Relaxed point defects in Zn4B2O7 (F4132)

Each is one defect in a periodic cell, named by the atoms that it adds and removes. Nearby atoms may have rearranged, and its site needn't be the most stable one. Unless it was free, the lattice is the bulk crystal's, which may come from another functional.

O in place of one Zn atom (B16O57Zn31, charge -2), loosely relaxed in r2SCAN:
104
Lattice="0 10.4592 0 -10.4592 0 0 0 0 10.4592" pbc="T T T"
O -0.117 0.05 0.071
O -5.188 5.224 0.051
O -7.565 9.17 0.21
O -3.08 1.376 0.32
O -8.25 6.592 0.296
O -2.288 4.131 0.387
Zn -6.36 6.584 0.73
O -5.189 2.173 1.085
Zn -9.392 9.343 1.077
Zn -1.294 1.176 1.21
B -4.117 1.321 1.225
O -5.586 8.295 1.214
B -6.623 9.19 1.228
Zn -6.949 1.413 1.335
B -9.194 6.605 1.308
O -10.194 7.535 1.274
B -1.425 3.956 1.428
Zn -3.754 9.03 1.447
Zn -1.536 6.68 1.529
O -0.6 2.897 1.588
Zn -4.738 4.04 1.712
Zn -8.405 3.972 1.765
O -4.106 0.335 2.195
O -6.756 10.088 2.242
O -9.116 5.688 2.326
O -1.339 4.968 2.414
O -8.18 2.255 2.45
O -6.592 4.478 2.57
O -6.411 5.939 2.619
O -2.651 7.913 2.59
O -9.332 9.885 2.971
O -1.479 0.346 3.058
O -3.726 2.892 3.201
O -4.016 5.162 3.306
Zn -9.163 1.305 3.694
Zn -1.494 8.962 3.763
B -3.469 4.052 3.887
B -6.426 6.545 3.89
Zn -3.706 6.929 3.906
O -5.604 7.628 3.95
B -9.257 8.88 3.89
Zn -4.103 1.197 4.02
O -10.246 7.927 3.953
B -1.432 1.284 4.08
Zn -0.857 4.047 4.087
Zn -6.465 9.415 4.05
O -0.392 2.166 4.159
Zn -9.186 6.233 4.209
O -8.203 8.763 4.783
O -7.267 6.12 4.869
O -2.636 4.082 4.987
O -5.354 0.156 5.129
O -2.396 1.277 5.059
O -10.239 5.111 5.386
O -8.545 0.86 5.513
O -2.348 9.182 5.555
O -2.819 6.66 5.654
Zn -6.621 1.323 6.13
O -5.229 3.19 6.148
Zn -4.181 9.533 6.313
Zn -1.021 6.291 6.365
O -7.527 3.113 6.45
O -4.818 7.615 6.503
O -0.38 8.2 6.5
B -1.381 9.15 6.532
B -9.323 1.074 6.627
Zn -9.294 3.901 6.615
B -3.809 6.677 6.601
B -6.346 3.781 6.665
Zn -3.537 3.933 6.716
Zn -6.555 6.66 6.681
Zn -8.986 8.901 6.66
Zn -1.582 1.496 6.813
O -10.183 2.139 6.776
O -6.339 4.895 7.493
O -1.416 10.093 7.533
O -9.256 0.147 7.646
O -3.799 5.727 7.589
O -7.781 7.779 7.733
O -6.585 0.337 7.921
O -2.582 2.72 7.944
O -1.197 5.589 8.228
O -4.009 10.193 8.172
O -9.059 4.887 8.328
O -5.646 2.311 8.84
Zn -6.732 9.036 8.824
B -6.601 1.314 8.893
Zn -8.952 6.746 8.914
Zn -3.806 1.585 8.963
B -1.221 6.615 9.142
O -0.259 7.603 9.092
O -4.92 8.187 9.116
B -3.974 9.191 9.121
Zn -1.452 3.788 9.157
B -9.058 3.948 9.344
Zn -6.283 4.101 9.349
Zn -1.152 9.365 9.34
Zn -9.431 1.153 9.382
O -10.074 3.019 9.378
Zn -3.99 6.317 9.447
O -7.541 1.285 9.888
O -2.197 6.694 10.106
O -2.994 9.21 10.087
O -8.033 3.942 10.252

O in place of one Zn atom (B16O57Zn31, charge +1, atomic moments summing to 2.7 μB), loosely relaxed in r2SCAN:
104
Lattice="0 10.4592 0 -10.4592 0 0 0 0 10.4592" pbc="T T T"
O -2.88 1.308 0.262
O -8.147 6.616 0.314
O -7.473 9.217 0.333
O -2.292 3.954 0.366
Zn -6.266 6.701 0.64
Zn -1.079 1.168 1.122
O -4.866 2.27 1.139
Zn -9.315 9.386 1.135
B -3.88 1.31 1.212
Zn -4.122 4.104 1.151
O -0.313 3.001 1.279
B -1.291 3.965 1.311
B -9.074 6.61 1.339
O -10.086 7.536 1.316
O -5.519 8.304 1.341
B -6.517 9.266 1.326
Zn -6.657 1.586 1.475
Zn -8.978 3.833 1.54
Zn -1.454 6.755 1.5
Zn -3.656 9.008 1.455
O -3.905 0.341 2.186
O -1.239 4.943 2.288
O -8.974 5.668 2.34
O -6.551 10.208 2.312
O -7.942 2.55 2.483
O -2.619 7.854 2.622
O -1.303 0.332 2.922
O -3.945 4.903 2.936
O -9.153 10.106 2.979
O -6.46 5.174 3.19
Zn -8.956 1.503 3.711
O -6.851 4.041 3.75
Zn -3.751 6.694 3.694
O -4.645 2.794 3.751
O -5.716 7.328 3.814
Zn -1.503 8.991 3.753
B -1.289 1.303 3.904
O -0.324 2.283 3.877
B -3.855 3.864 3.868
O -10.145 8.164 3.942
B -9.155 9.122 3.934
Zn -4.036 1.02 4.048
Zn -1.095 4.084 4.097
B -6.591 6.361 4.098
Zn -6.367 9.279 4.065
Zn -9.404 6.35 4.158
O -2.248 1.28 4.887
O -2.903 3.981 4.872
O -8.162 9.075 4.899
O -7.551 6.296 5.027
O -5.229 10.4 5.166
O -0.047 5.229 5.281
O -8.217 1.327 5.539
O -2.99 6.578 5.52
O -2.301 9.15 5.571
Zn -6.333 1.133 6.242
Zn -1.196 6.397 6.348
O -5.513 2.974 6.388
O -7.811 3.525 6.365
Zn -4.117 9.34 6.354
B -9.208 1.314 6.53
O -10.225 2.23 6.515
B -3.969 6.56 6.48
O -4.957 7.519 6.462
O -0.35 8.188 6.542
B -1.331 9.155 6.549
Zn -9.648 4.112 6.589
Zn -1.562 1.459 6.721
B -6.532 3.795 6.724
Zn -3.705 3.758 6.651
Zn -8.998 8.98 6.722
Zn -6.725 6.731 6.823
O -9.167 0.341 7.495
O -3.952 5.585 7.455
O -1.352 10.121 7.526
O -6.461 4.897 7.556
O -2.627 2.651 7.838
O -7.848 7.893 7.868
O -6.551 0.391 8.084
O -1.348 5.588 8.176
O -3.988 10.108 8.179
O -9.183 5.015 8.282
Zn -3.749 1.497 8.933
Zn -6.727 9.084 8.931
O -5.566 2.342 9.023
Zn -1.515 3.747 9.008
Zn -9.022 6.829 8.996
B -6.536 1.362 9.062
O -10.107 3.001 9.118
O -4.938 8.136 9.149
B -3.958 9.121 9.14
B -9.155 3.996 9.206
B -1.319 6.559 9.158
O -0.37 7.553 9.158
Zn -9.31 1.176 9.324
Zn -4.02 6.313 9.276
Zn -1.133 9.384 9.347
Zn -6.375 4.081 9.448
O -7.471 1.355 10.067
O -2.96 9.12 10.082
O -8.187 3.975 10.178
O -2.271 6.536 10.151
O -10.425 0.032 10.446
O -5.208 5.268 10.444

O in place of one Zn atom (B16O57Zn31, charge -1, atomic moments summing to 0.9 μB), loosely relaxed in r2SCAN:
104
Lattice="0 10.4592 0 -10.4592 0 0 0 0 10.4592" pbc="T T T"
O -0.099 0.035 0.035
O -5.167 5.2 0.101
O -7.555 9.182 0.239
O -3.118 1.384 0.314
O -2.076 4.055 0.262
O -8.235 6.603 0.328
Zn -6.344 6.57 0.769
O -5.225 2.159 1.101
Zn -9.385 9.35 1.085
Zn -1.393 0.977 1.172
B -4.15 1.312 1.23
Zn -6.991 1.387 1.292
B -9.186 6.616 1.331
O -10.19 7.54 1.295
O -5.595 8.283 1.262
B -6.621 9.193 1.263
B -1.37 3.953 1.419
O -0.707 2.771 1.455
Zn -3.768 9.011 1.481
Zn -1.52 6.71 1.571
Zn -8.372 4.007 1.746
Zn -4.86 4.01 1.78
O -4.102 0.331 2.2
O -8.335 2.232 2.27
O -9.118 5.693 2.345
O -6.748 10.103 2.27
O -1.287 4.914 2.387
O -2.649 7.906 2.619
O -6.635 4.47 2.667
O -6.423 5.928 2.676
O -1.479 0.306 3.027
O -9.332 9.887 2.971
O -3.785 2.891 3.219
O -3.965 5.17 3.243
Zn -9.15 1.312 3.648
Zn -1.506 8.952 3.81
O -0.424 2.23 3.936
B -3.486 4.054 3.875
B -6.438 6.559 3.937
Zn -3.726 6.929 3.927
B -9.257 8.896 3.906
Zn -4.099 1.181 4.034
B -1.429 1.299 3.993
O -5.608 7.634 3.985
O -10.246 7.941 3.978
Zn -6.459 9.435 4.084
Zn -0.882 4.091 4.182
Zn -9.172 6.267 4.228
O -8.203 8.797 4.801
O -7.28 6.145 4.917
O -2.347 1.299 5.007
O -2.668 4.094 4.985
O -5.33 0.159 5.155
O -8.526 0.934 5.44
O -10.242 5.157 5.402
O -2.358 9.207 5.591
O -2.832 6.669 5.667
Zn -6.616 1.333 6.13
O -5.259 3.209 6.129
Zn -1.017 6.361 6.366
Zn -4.212 9.507 6.363
B -9.328 1.152 6.538
O -7.535 3.105 6.539
O -4.837 7.604 6.541
O -0.373 8.243 6.535
O -10.217 2.203 6.628
Zn -9.27 3.962 6.623
B -3.818 6.676 6.622
B -1.383 9.184 6.56
B -6.355 3.79 6.699
Zn -3.575 3.942 6.72
Zn -6.585 6.669 6.741
Zn -8.97 8.955 6.67
Zn -1.583 1.487 6.779
O -6.329 4.904 7.527
O -9.256 0.239 7.567
O -3.793 5.724 7.608
O -1.414 10.128 7.559
O -7.799 7.82 7.773
O -6.565 0.315 7.899
O -2.586 2.711 7.911
O -1.196 5.588 8.195
O -3.994 10.159 8.224
O -9.053 4.933 8.344
O -5.623 2.296 8.821
B -6.583 1.301 8.862
Zn -3.799 1.571 8.941
Zn -1.314 3.76 8.946
Zn -6.708 9.042 8.865
Zn -8.958 6.785 8.955
O -0.304 7.573 9.132
B -1.235 6.56 9.165
O -4.915 8.158 9.163
B -3.959 9.154 9.165
Zn -9.406 1.131 9.341
O -9.999 3.005 9.322
B -9.004 3.964 9.327
Zn -1.154 9.34 9.332
Zn -6.232 4.081 9.364
Zn -4.012 6.311 9.454
O -7.53 1.275 9.847
O -2.967 9.143 10.124
O -7.99 3.962 10.242
O -2.195 6.544 10.158

O in place of one B atom (B15O57Zn32, charge +1), loosely relaxed in r2SCAN:
104
Lattice="0 10.4592 0 -10.4592 0 0 0 0 10.4592" pbc="T T T"
O -5.29 5.22 0.008
O -2.967 1.324 0.286
O -2.292 3.937 0.307
O -8.217 6.52 0.356
O -7.518 9.121 0.391
Zn -1.137 1.166 1.064
Zn -4.094 4.143 1.125
Zn -9.349 9.342 1.138
Zn -6.408 6.339 1.178
B -3.926 1.343 1.277
O -4.892 2.327 1.307
O -0.335 2.975 1.269
B -1.316 3.936 1.28
B -9.195 6.535 1.326
O -10.169 7.512 1.295
O -5.579 8.148 1.408
B -6.542 9.138 1.362
Zn -6.705 1.49 1.473
Zn -8.976 3.749 1.5
Zn -1.532 6.719 1.473
Zn -3.759 9.002 1.463
O -3.922 0.367 2.252
O -1.341 4.903 2.262
O -9.194 5.565 2.303
O -6.523 10.141 2.305
O -7.816 2.631 2.6
O -2.609 7.898 2.599
O -1.303 0.44 2.911
O -3.938 5.016 2.929
O -6.564 5.585 3.009
O -9.146 10.154 2.961
Zn -1.382 9.045 3.584
Zn -8.938 1.518 3.75
Zn -6.68 3.731 3.734
Zn -3.741 6.819 3.76
B -1.289 1.409 3.888
O -0.294 2.361 3.904
O -4.801 3.018 3.929
B -3.904 4.063 3.915
O -10.087 8.192 3.895
B -9.112 9.162 3.917
B -6.568 6.515 4.023
Zn -4.087 1.13 4.085
Zn -1.109 4.163 4.082
Zn -9.387 6.363 4.108
O -5.573 7.469 4.113
Zn -6.315 9.324 4.099
O -2.273 1.453 4.863
O -2.959 4.203 4.927
O -7.592 6.487 4.95
O -8.129 9.135 4.881
O -5.086 10.334 5.234
O -0.061 5.279 5.281
O -2.049 9.273 5.441
O -8.093 1.258 5.547
O -7.509 3.871 5.558
O -2.996 7.197 5.675
Zn -3.915 9.103 6.243
Zn -9.355 4.111 6.343
Zn -6.29 0.932 6.369
O -4.409 6.162 6.432
Zn -1.2 6.435 6.37
B -9.065 1.292 6.519
O -10.046 2.262 6.492
O -5.573 2.796 6.485
B -6.547 3.768 6.535
B -1.147 9.192 6.5
Zn -3.749 3.485 6.567
O -0.236 8.177 6.556
Zn -1.402 1.496 6.682
Zn -8.875 8.987 6.714
Zn -7.098 6.421 6.827
O -5.169 7.217 6.858
O -9.071 0.339 7.514
O -3.98 5.422 7.506
O -1.218 10.149 7.48
O -6.555 4.692 7.56
O -2.602 2.561 7.802
O -7.897 7.799 7.908
O -3.845 9.993 8.045
O -1.467 5.576 8.148
O -6.484 0.233 8.208
O -9.208 4.936 8.177
Zn -3.715 1.385 8.901
Zn -1.524 3.726 8.945
Zn -9.09 6.747 9.046
Zn -6.759 8.913 9.03
B -6.504 1.236 9.15
O -5.521 2.199 9.135
O -10.155 2.95 9.098
B -9.187 3.932 9.132
B -1.434 6.537 9.141
O -0.447 7.494 9.148
B -3.91 9.134 9.117
O -4.928 8.215 9.227
Zn -9.324 1.14 9.323
Zn -1.131 9.354 9.321
Zn -6.366 3.982 9.408
Zn -4.208 6.418 9.409
O -7.492 1.282 10.11
O -8.219 3.902 10.111
O -2.388 6.539 10.131
O -2.953 9.188 10.105
O -10.454 0.006 10.445

O in place of one B atom (B15O57Zn32, charge -1), loosely relaxed in r2SCAN:
104
Lattice="0 10.4592 0 -10.4592 0 0 0 0 10.4592" pbc="T T T"
O -0.048 0.005 0.037
O -2.273 3.904 0.248
O -3.015 1.337 0.341
O -8.187 6.539 0.353
O -7.612 9.167 0.384
Zn -4.088 4.127 1.019
Zn -6.349 6.359 1.12
Zn -1.194 1.13 1.178
B -1.306 3.928 1.236
Zn -9.437 9.342 1.23
B -4.004 1.359 1.299
O -4.966 2.343 1.272
O -0.344 2.947 1.281
B -9.169 6.539 1.325
O -10.163 7.493 1.288
O -5.64 8.2 1.335
B -6.623 9.16 1.343
Zn -1.57 6.743 1.354
Zn -3.801 9.049 1.504
Zn -6.753 1.498 1.557
Zn -9.016 3.749 1.564
O -1.302 4.951 2.141
O -4.047 0.387 2.269
O -9.137 5.578 2.308
O -6.614 10.123 2.328
O -2.674 7.869 2.459
O -7.887 2.622 2.685
O -1.4 0.425 2.946
O -3.942 4.785 2.857
O -6.499 5.569 2.954
O -9.2 10.182 3.02
Zn -3.665 6.6 3.693
Zn -9.114 1.57 3.814
Zn -6.729 3.75 3.779
B -1.37 1.359 3.935
O -4.948 2.879 3.911
B -3.975 3.853 3.871
B -6.454 6.528 3.944
O -10.004 8.129 3.912
O -0.434 2.38 3.982
O -5.454 7.476 3.963
Zn -1.494 8.319 3.984
B -9.124 9.178 3.955
Zn -4.094 1.071 4.132
Zn -1.254 4.514 4.093
Zn -9.265 6.312 4.148
Zn -6.325 9.283 4.104
O -1.965 6.449 4.597
O -3.026 3.915 4.86
O -7.441 6.544 4.904
O -8.14 9.181 4.926
O -2.326 1.271 4.955
O -10.258 5.144 5.301
O -5.24 10.409 5.269
O -8.203 1.328 5.622
O -7.425 3.927 5.634
O -2.362 9.009 5.686
O -4.399 6.354 6.161
Zn -1.108 6.317 6.3
Zn -6.37 1.107 6.361
Zn -9.268 4.002 6.421
Zn -4.129 9.289 6.419
O -0.308 8.199 6.54
B -9.166 1.28 6.606
O -10.149 2.239 6.619
O -5.493 2.898 6.57
B -6.434 3.896 6.582
B -1.334 9.115 6.595
Zn -1.515 1.461 6.713
Zn -3.704 3.756 6.666
O -5.054 7.487 6.718
Zn -8.97 8.972 6.728
Zn -6.881 6.609 6.769
O -3.672 5.707 7.28
O -1.332 10.11 7.547
O -9.151 0.302 7.573
O -6.384 4.874 7.561
O -2.617 2.638 7.846
O -7.888 7.834 7.892
O -1.232 5.528 8.123
O -6.568 0.339 8.202
O -9.041 4.877 8.231
O -3.962 10.171 8.19
Zn -1.412 3.718 8.934
Zn -3.762 1.526 8.976
Zn -9.021 6.717 9.025
Zn -6.809 9.004 9.032
Zn -4.174 6.444 9.126
B -1.335 6.524 9.071
O -0.372 7.508 9.133
B -6.555 1.31 9.177
O -5.591 2.289 9.152
O -10.063 2.946 9.179
B -9.086 3.914 9.215
O -4.973 8.261 9.184
B -3.97 9.209 9.173
Zn -9.336 1.104 9.399
Zn -6.36 4.091 9.395
Zn -1.164 9.329 9.374
O -2.368 6.534 9.972
O -2.988 9.176 10.128
O -7.51 1.302 10.169
O -8.147 3.91 10.219
O -5.201 5.31 10.378

O in place of one B atom (B15O57Zn32, charge -3), loosely relaxed in r2SCAN:
104
Lattice="0 10.4592 0 -10.4592 0 0 0 0 10.4592" pbc="T T T"
O -5.249 5.4 0.11
O -2.996 1.273 0.284
O -7.638 9.194 0.342
O -2.325 3.857 0.432
O -8.262 6.59 0.379
Zn -1.172 1.121 1.14
Zn -4.119 4.244 1.142
Zn -6.449 6.424 1.137
Zn -9.466 9.308 1.139
B -3.972 1.378 1.247
O -4.895 2.397 1.266
O -10.224 7.498 1.349
O -5.679 8.277 1.322
B -6.648 9.246 1.297
Zn -6.729 1.639 1.413
O -0.351 2.924 1.382
B -1.317 3.895 1.357
B -9.224 6.554 1.367
Zn -1.596 6.72 1.448
Zn -3.832 9.085 1.367
Zn -9.013 3.774 1.497
O -4.039 0.406 2.22
O -6.62 10.253 2.235
O -1.305 4.935 2.254
O -9.159 5.593 2.351
O -2.755 7.924 2.404
O -7.863 2.639 2.632
O -1.39 0.24 2.89
O -9.152 10.075 2.928
O -3.954 4.916 2.994
O -6.555 5.631 3.001
Zn -8.954 1.44 3.737
Zn -6.794 3.792 3.768
Zn -3.793 6.813 3.758
Zn -1.501 8.557 3.808
B -1.301 1.224 3.857
O -4.972 2.974 3.937
O -10.03 8.104 3.925
B -9.117 9.113 3.904
Zn -4.106 1.168 4.045
O -0.259 2.077 3.976
B -4.036 3.981 3.997
B -6.537 6.588 3.986
O -5.58 7.588 3.965
Zn -6.365 9.422 4.016
Zn -1.465 4.812 4.193
Zn -9.311 6.288 4.248
O -2.076 6.665 4.572
O -2.34 1.387 4.785
O -8.129 9.153 4.867
O -7.448 6.565 5.003
O -3.16 4.076 5.055
O -5.201 10.453 5.174
O -10.422 5.205 5.366
O -2.206 9.263 5.523
O -8.136 1.243 5.561
O -7.569 3.927 5.575
Zn -4.019 9.296 6.24
Zn -6.349 1.039 6.354
Zn -1.443 6.489 6.373
O -4.531 7.39 6.369
B -9.101 1.233 6.543
Zn -1.411 1.494 6.542
O -5.675 2.856 6.546
B -6.567 3.906 6.509
Zn -9.403 4.067 6.484
O -0.316 8.227 6.53
B -1.27 9.211 6.53
O -10.049 2.216 6.584
Zn -8.935 8.877 6.679
Zn -3.839 3.623 6.815
Zn -6.432 6.754 6.751
O -3.375 7.054 7.277
O -6.407 4.926 7.422
O -9.12 0.237 7.497
O -1.313 10.162 7.517
O -2.532 2.412 7.76
O -7.772 7.777 7.805
O -1.234 5.576 8.129
O -4 10.049 8.055
O -6.582 0.275 8.161
O -9.022 4.843 8.247
O -3.921 4.486 8.519
Zn -3.69 1.367 8.88
Zn -2.018 3.919 8.943
Zn -8.926 6.647 8.945
Zn -6.821 8.968 9.017
B -4.023 9.078 9.026
B -6.543 1.249 9.134
O -5.513 2.144 9.145
Zn -4.037 6.339 9.122
B -1.232 6.538 9.114
O -0.27 7.527 9.132
O -5.042 8.155 9.105
O -10.021 2.92 9.208
Zn -5.82 4.107 9.189
Zn -9.375 1.117 9.307
B -9.044 3.874 9.25
Zn -1.187 9.316 9.295
O -3.038 9.09 9.995
O -7.517 1.284 10.098
O -2.213 6.503 10.073
O -8.086 3.937 10.238
O -0.066 10.447 10.435

O in place of one B atom (B15O57Zn32, charge -2, atomic moments summing to 0.9 μB), loosely relaxed in r2SCAN:
104
Lattice="0 10.4592 0 -10.4592 0 0 0 0 10.4592" pbc="T T T"
O -5.273 5.349 0.133
O -2.977 1.304 0.329
O -8.208 6.619 0.302
O -7.555 9.205 0.333
O -2.273 3.885 0.437
Zn -4.088 4.192 1.12
Zn -6.434 6.424 1.137
Zn -9.404 9.325 1.09
Zn -1.183 1.069 1.217
B -3.969 1.373 1.276
O -4.911 2.374 1.278
B -9.178 6.563 1.276
O -10.176 7.507 1.272
B -6.599 9.233 1.32
Zn -6.731 1.586 1.399
Zn -9.006 3.734 1.448
B -1.29 3.897 1.39
Zn -1.544 6.73 1.381
O -5.639 8.253 1.372
Zn -3.788 9.082 1.43
O -0.361 2.887 1.467
O -4.028 0.399 2.246
O -9.108 5.583 2.24
O -1.256 4.965 2.26
O -6.59 10.231 2.266
O -2.716 7.865 2.401
O -7.867 2.616 2.603
O -1.41 0.123 2.939
O -9.139 10.048 2.896
O -3.906 4.841 2.985
O -6.501 5.6 2.972
Zn -8.929 1.402 3.719
Zn -6.771 3.764 3.717
Zn -3.753 6.735 3.662
Zn -1.534 8.557 3.839
B -1.318 1.102 3.913
O -4.978 2.938 3.947
O -10.057 8.087 3.888
B -9.134 9.093 3.88
B -4.022 3.92 4.001
B -6.509 6.552 3.956
O -5.524 7.524 4.009
Zn -6.367 9.361 4.038
Zn -4.142 1.138 4.073
O -0.256 1.919 4.06
Zn -9.307 6.276 4.083
Zn -1.518 4.81 4.187
O -2.12 6.644 4.672
O -2.367 1.283 4.824
O -7.499 6.549 4.901
O -8.153 9.146 4.858
O -3.143 4.008 5.059
O -5.243 10.431 5.206
O -10.373 5.202 5.257
O -7.504 3.93 5.549
O -8.143 1.264 5.572
O -2.268 9.158 5.615
Zn -1.093 6.502 6.286
Zn -4.03 9.423 6.327
Zn -6.363 1.063 6.373
Zn -9.335 4.094 6.391
Zn -1.388 1.53 6.54
B -6.521 3.893 6.504
O -0.242 8.303 6.499
B -9.097 1.307 6.564
O -10.031 2.302 6.617
O -5.622 2.859 6.57
O -4.881 7.57 6.564
B -1.264 9.219 6.552
Zn -6.752 6.664 6.698
Zn -8.894 9.029 6.702
Zn -3.783 3.686 6.863
O -3.882 6.782 7.062
O -6.406 4.913 7.431
O -9.118 0.343 7.548
O -1.296 10.19 7.516
O -2.508 2.428 7.774
O -7.812 7.837 7.818
O -1.332 5.67 8.023
O -6.563 0.248 8.176
O -9.101 4.931 8.175
O -3.957 10.068 8.159
O -3.877 4.488 8.587
Zn -3.674 1.439 8.93
Zn -1.854 3.893 8.949
Zn -8.98 6.73 8.943
B -1.298 6.593 9.041
Zn -6.734 8.932 9.019
B -6.565 1.239 9.135
O -0.323 7.571 9.078
B -3.941 9.1 9.13
O -5.529 2.132 9.16
O -10.211 3.087 9.217
B -9.155 3.98 9.193
Zn -5.842 4.073 9.199
Zn -4.088 6.286 9.222
O -4.919 8.125 9.172
Zn -9.445 1.271 9.318
Zn -1.136 9.389 9.31
O -2.244 6.53 10.03
O -7.566 1.315 10.074
O -8.17 3.953 10.145
O -2.954 9.133 10.082
O -0.031 0.051 10.452

Zn in place of one O atom (B16O55Zn33, charge +2), loosely relaxed in r2SCAN:
104
Lattice="0 10.4592 0 -10.4592 0 0 0 0 10.4592" pbc="T T T"
O -10.446 10.437 0.056
O -2.9 1.331 0.333
O -7.506 9.137 0.298
O -2.28 3.963 0.393
O -8.118 6.49 0.523
Zn -4.123 4.105 1.123
Zn -9.322 9.265 1.13
Zn -1.104 1.138 1.154
Zn -6.252 6.368 1.16
B -3.866 1.325 1.317
O -4.867 2.273 1.297
O -5.532 8.202 1.284
B -6.525 9.155 1.277
Zn -6.67 1.48 1.431
O -0.342 2.971 1.37
B -1.305 3.952 1.363
O -10.108 7.441 1.356
Zn -8.975 3.717 1.53
B -9.133 6.474 1.46
Zn -1.503 6.744 1.472
Zn -3.73 9.016 1.49
O -6.524 10.136 2.249
O -3.822 0.367 2.308
O -1.303 4.943 2.325
O -9.158 5.498 2.424
O -7.821 2.561 2.601
O -2.577 7.9 2.619
O -3.901 4.929 2.935
O -6.502 5.567 2.949
O -9.113 9.969 2.95
O -1.133 0.465 3.037
Zn -8.842 1.276 3.639
Zn -6.604 3.723 3.622
Zn -3.769 6.771 3.692
Zn -1.444 9.053 3.734
O -4.822 2.955 3.907
B -3.897 3.969 3.92
B -6.521 6.538 3.925
O -5.575 7.537 3.899
B -1.175 1.437 4.005
O -0.157 2.425 4.032
O -10.135 8.086 3.993
B -9.14 9.035 3.966
Zn -4.022 1.146 4.118
Zn -1.208 4.245 4.128
Zn -6.347 9.347 4.09
Zn -9.295 6.294 4.234
O -2.197 1.456 4.914
O -2.957 4.015 4.933
O -7.478 6.517 4.915
O -8.171 9.093 4.939
O -5.221 0.041 5.201
Zn -9.38 3.34 5.446
O -7.544 3.873 5.374
O -10.385 5.148 5.492
O -3.028 6.607 5.539
O -8.26 1.265 5.599
O -2.279 9.231 5.552
Zn -6.363 1.144 6.326
Zn -1.274 6.442 6.261
B -6.663 3.914 6.442
Zn -4.127 9.361 6.355
O -5.645 2.993 6.497
B -3.993 6.576 6.528
O -4.955 7.553 6.542
B -9.193 1.134 6.63
O -0.395 8.153 6.558
B -1.335 9.168 6.554
O -10.19 2.082 6.673
Zn -3.821 3.753 6.725
Zn -6.733 6.727 6.728
Zn -9.006 8.851 6.73
Zn -1.593 1.437 6.799
O -6.788 4.867 7.437
Zn -9.705 5.044 7.517
O -3.976 5.589 7.494
O -9.11 0.172 7.588
O -1.321 10.104 7.556
O -2.68 2.649 7.865
O -7.841 7.815 7.913
O -1.189 5.555 8.147
O -6.518 0.387 8.151
O -3.918 10.149 8.182
Zn -6.663 9.038 8.927
Zn -3.781 1.493 9.014
B -6.535 1.364 9.12
O -5.571 2.345 9.13
Zn -1.586 3.709 9.054
B -1.247 6.548 9.145
O -4.883 8.192 9.133
B -3.91 9.166 9.149
O -10.176 2.934 9.209
B -9.203 3.864 9.22
O -0.288 7.529 9.178
Zn -6.363 4.158 9.257
Zn -4.092 6.389 9.33
Zn -8.875 7.004 9.313
Zn -9.312 1.056 9.366
Zn -1.139 9.357 9.373
O -7.511 1.357 10.096
O -8.208 3.987 10.099
O -2.248 6.524 10.071
O -2.944 9.151 10.129
O -5.222 5.231 10.419

Zn in place of one O atom (B16O55Zn33, charge +4), loosely relaxed in r2SCAN:
104
Lattice="0 10.4592 0 -10.4592 0 0 0 0 10.4592" pbc="T T T"
O -10.438 10.44 0.107
O -7.638 9.105 0.207
O -2.927 1.374 0.346
O -2.337 4.015 0.256
O -8.111 6.424 0.673
Zn -4.171 4.104 1.049
Zn -1.129 1.182 1.116
O -0.335 3.047 1.116
B -1.345 4.003 1.199
Zn -6.213 6.339 1.186
O -5.614 8.22 1.206
B -6.638 9.13 1.206
B -3.911 1.332 1.309
O -4.904 2.29 1.298
Zn -9.459 9.264 1.288
Zn -6.682 1.496 1.427
Zn -1.527 6.779 1.383
O -10.104 7.412 1.466
Zn -3.789 9.006 1.471
B -9.137 6.435 1.59
Zn -9.139 3.677 1.95
O -1.323 4.953 2.195
O -6.678 10.105 2.188
O -3.913 0.348 2.274
O -9.187 5.489 2.588
O -2.583 7.911 2.562
O -7.833 2.474 2.668
O -3.912 4.891 2.876
O -6.485 5.507 2.948
O -1.163 0.472 2.974
O -9.186 9.854 3.109
Zn -3.735 6.75 3.624
Zn -8.642 1.102 3.702
Zn -6.655 3.695 3.675
Zn -1.465 9.055 3.711
O -0.282 2.533 3.838
B -1.23 1.473 3.91
B -3.954 3.969 3.9
B -6.461 6.468 3.916
O -5.566 7.512 3.851
O -4.88 2.956 3.951
Zn -1.337 4.302 4.02
Zn -6.314 9.344 4.031
Zn -4.033 1.151 4.07
B -9.155 8.901 4.107
O -10.174 7.983 4.159
Zn -9.204 6.238 4.373
O -2.228 1.488 4.845
O -3.024 4.059 4.919
O -7.343 6.374 4.982
O -8.121 8.926 5.02
O -5.244 0.078 5.173
Zn -9.594 3.235 5.275
O -7.777 3.818 5.319
O -10.383 5.116 5.541
O -2.973 6.639 5.473
O -2.231 9.295 5.546
O -8.202 1.161 5.607
Zn -1.185 6.499 6.071
Zn -6.314 1.244 6.296
Zn -4.045 9.524 6.347
O -10.227 1.938 6.527
B -7.049 3.864 6.482
B -3.923 6.658 6.473
Zn -6.651 7.202 6.534
O -4.823 7.697 6.483
B -9.187 1.051 6.583
O -5.843 3.218 6.557
B -1.348 9.208 6.598
Zn -1.659 1.462 6.749
Zn -3.936 3.809 6.684
O -0.458 8.149 6.69
Zn -9.071 8.765 6.816
Zn -9.455 4.985 7.422
O -3.97 5.667 7.438
O -9.107 0.103 7.562
O -7.602 4.505 7.615
O -1.348 10.156 7.583
O -2.709 2.737 7.791
O -7.77 7.819 7.939
O -6.498 0.47 8.111
O -3.922 10.233 8.212
O -0.625 5.511 8.319
Zn -6.535 9.117 8.814
O -10.112 2.917 8.95
Zn -1.605 3.835 8.921
Zn -3.74 1.589 9.009
B -6.505 1.43 9.093
O -5.564 2.421 9.125
O -4.831 8.222 9.101
B -3.879 9.218 9.148
B -0.934 6.61 9.161
Zn -6.493 4.154 9.323
Zn -4.028 6.418 9.296
O -0.076 7.671 9.263
Zn -9.151 0.707 9.368
Zn -1.147 9.389 9.387
Zn -8.635 7.466 9.638
B -9.282 3.401 9.779
O -2.094 6.571 9.894
O -7.488 1.385 10.071
O -2.933 9.183 10.143
O -5.252 5.261 10.328
O -8.324 3.934 10.411
